Relaxed point defects in Y6Pd16In7 (Fm-3m)

Each is one defect in a periodic cell, named by the atoms that it adds and removes. Nearby atoms may have rearranged, and its site needn't be the most stable one. Unless it was free, the lattice is the bulk crystal's, which may come from another functional.

One interstitial C atom (CIn14Pd32Y12), relaxed in r2SCAN with the lattice free:
59
Lattice="-6.5274 0 6.5274 6.5274 0 6.5274 0 13.0341 0" pbc="T T T"
Pd -1.514 4.949 1.537
Pd -1.514 8.115 1.537
Pd -2.137 2.211 2.16
Pd -2.137 10.853 2.16
Y 0.065 0.015 2.497
In -3.199 0.015 3.222
In 0.065 3.247 3.223
In -3.199 6.532 3.222
In 0.065 9.816 3.223
Y 0.065 6.532 3.613
Pd -4.261 2.211 4.284
Pd -4.261 10.853 4.284
Pd -2.061 4.401 4.36
Pd 2.191 4.401 4.36
Pd -2.061 8.663 4.36
Pd 2.191 8.663 4.36
Pd -1.508 1.576 4.914
Pd 1.637 1.576 4.914
Pd -4.884 4.949 4.907
Pd -4.884 8.115 4.907
Pd -1.508 11.487 4.914
Pd 1.637 11.487 4.914
C -6.463 0.015 6.486
Y -3.924 0.015 6.486
In 0.065 0.015 6.486
Y 4.053 0.015 6.486
Y -6.463 2.543 6.486
In -3.199 3.247 6.486
In 3.328 3.247 6.486
Y 0.065 3.662 6.486
In -6.463 6.532 6.486
Y -2.808 6.532 6.486
Y 2.937 6.532 6.486
Y 0.065 9.401 6.486
In -3.199 9.816 6.486
In 3.328 9.816 6.486
Y -6.463 10.521 6.486
Pd -1.508 1.576 8.058
Pd 1.637 1.576 8.058
Pd -4.884 4.949 8.065
Pd -4.884 8.115 8.065
Pd -1.508 11.487 8.058
Pd 1.637 11.487 8.058
Pd -2.061 4.401 8.612
Pd 2.191 4.401 8.612
Pd -2.061 8.663 8.612
Pd 2.191 8.663 8.612
Pd -4.261 2.211 8.688
Pd -4.261 10.853 8.688
Y 0.065 6.532 9.359
In -3.199 0.015 9.75
In 0.065 3.247 9.749
In -3.199 6.532 9.75
In 0.065 9.816 9.749
Y 0.065 0.015 10.475
Pd -2.137 2.211 10.812
Pd -2.137 10.853 10.812
Pd -1.514 4.949 11.435
Pd -1.514 8.115 11.435
